Relaxed structures: Si0.1875Ge0.8125/Si0.1875Ge0.71875Sn0.09375 on Si0.5Ge0.5(001)

Each layer is strained to the substrate's lattice, and an alloy is one quasirandom cell.

Bulk Si0.1875Ge0.71875Sn0.09375, strained in its (001) plane (23 Ge, 6 Si and 3 Sn atoms), relaxed in r2SCAN+rVV10:
32
Lattice="7.8362 0 0 0 7.8362 0 0 0 11.6096" pbc="T T T"
Ge 3.992 0.024 0.693
Ge 7.762 0.018 0.687
Ge 0.016 3.907 0.768
Ge 3.906 3.902 0.771
Ge 5.88 0.005 2.219
Ge 1.978 3.926 2.219
Ge 5.859 3.915 2.214
Sn 1.954 7.833 2.227
Si 5.875 1.967 3.634
Si 5.855 5.87 3.614
Ge 1.949 2.058 3.713
Si 1.978 5.78 3.693
Si 7.804 2.048 4.983
Ge 7.818 5.778 4.982
Ge 3.935 1.939 5.091
Ge 3.929 5.891 5.09
Sn 0.038 0.026 6.493
Si 3.876 0.009 6.524
Ge 0 3.875 6.477
Ge 3.921 3.904 6.51
Ge 5.764 0.088 7.943
Ge 5.886 3.835 7.881
Ge 1.957 3.913 7.963
Si 2.067 7.834 8.028
Ge 1.981 1.944 9.424
Ge 5.861 1.993 9.417
Ge 1.982 5.888 9.434
Sn 5.869 5.85 9.418
Ge 3.931 1.994 10.883
Ge 7.827 1.972 10.858
Ge 0.074 5.869 10.937
Ge 3.856 5.852 10.967

A superlattice of the two layers (73 Ge, 19 Si and 4 Sn atoms), relaxed in r2SCAN:
96
Lattice="7.8362 0 0 0 7.8362 0 0 0 34.3696" pbc="T T T"
Ge 7.796 0.013 0.67
Ge 3.958 3.925 0.715
Ge 7.792 3.898 0.675
Ge 3.956 7.821 0.704
Ge 1.946 0.029 2.1
Ge 1.944 3.885 2.087
Si 5.889 7.801 2.115
Ge 5.89 3.954 2.164
Ge 5.887 1.922 3.502
Si 1.945 1.964 3.511
Ge 1.939 5.869 3.503
Si 5.895 5.913 3.518
Ge 0.021 1.958 4.944
Ge 3.893 1.958 4.892
Ge 3.942 5.88 4.888
Ge 7.809 5.88 4.953
Si 0.002 0.003 6.326
Ge 3.911 0 6.321
Ge 3.946 3.92 6.333
Si 7.808 3.917 6.34
Ge 5.903 0.005 7.721
Ge 1.931 3.922 7.724
Si 5.902 3.915 7.722
Ge 1.929 7.834 7.724
Ge 5.883 1.988 9.134
Ge 5.884 5.851 9.135
Ge 1.948 1.953 9.16
Ge 1.948 5.885 9.16
Ge 3.924 1.956 10.575
Ge 7.826 1.958 10.593
Ge 3.917 5.882 10.577
Ge 7.834 5.881 10.595
Ge 3.946 0.003 12.034
Ge 7.803 0.002 12.04
Ge 0.012 3.919 12.016
Ge 3.901 3.918 12.002
Ge 5.871 3.944 13.41
Ge 1.955 0.029 13.459
Ge 1.96 3.894 13.474
Si 5.876 7.819 13.452
Ge 5.878 1.959 14.812
Si 5.874 5.884 14.794
Si 1.953 1.957 14.88
Ge 1.956 5.885 14.883
Ge 3.915 1.966 16.249
Ge 3.982 5.876 16.243
Ge 7.766 5.86 16.248
Ge 7.833 1.982 16.268
Ge 4.015 0.002 17.663
Ge 3.939 3.924 17.694
Ge 7.811 3.932 17.748
Ge 7.729 7.83 17.651
Ge 1.987 3.966 19.138
Ge 5.878 0.013 19.212
Ge 5.842 3.91 19.207
Sn 1.948 7.794 19.161
Si 5.872 1.968 20.624
Ge 1.951 2.06 20.615
Si 5.849 5.871 20.593
Si 1.98 5.776 20.669
Si 7.825 2.05 21.935
Ge 3.914 1.937 22.047
Ge 7.817 5.775 21.953
Ge 3.928 5.893 22.067
Ge 0.007 3.87 23.443
Sn 0.045 0.03 23.461
Si 3.87 0.013 23.492
Ge 3.915 3.899 23.474
Ge 5.886 3.831 24.843
Ge 5.76 0.091 24.912
Ge 1.96 3.913 24.934
Si 2.073 7.832 25.003
Ge 1.988 1.944 26.394
Ge 5.858 1.996 26.388
Sn 5.867 5.846 26.393
Ge 1.991 5.886 26.408
Ge 7.832 1.968 27.818
Ge 3.932 2.003 27.866
Ge 0.084 5.871 27.907
Ge 3.854 5.836 27.959
Ge 3.993 0.026 29.271
Ge 7.775 0.022 29.264
Ge 0.03 3.9 29.334
Ge 3.897 3.893 29.403
Sn 1.962 0.016 30.818
Ge 5.886 0.001 30.783
Ge 5.899 3.912 30.796
Ge 1.945 3.905 30.851
Si 5.91 1.956 32.198
Si 5.884 5.875 32.18
Si 1.96 5.796 32.278
Ge 1.932 2.037 32.377
Ge 3.943 5.859 33.609
Ge 7.817 5.864 33.607
Ge 3.997 1.969 33.657
Si 7.766 1.965 33.655
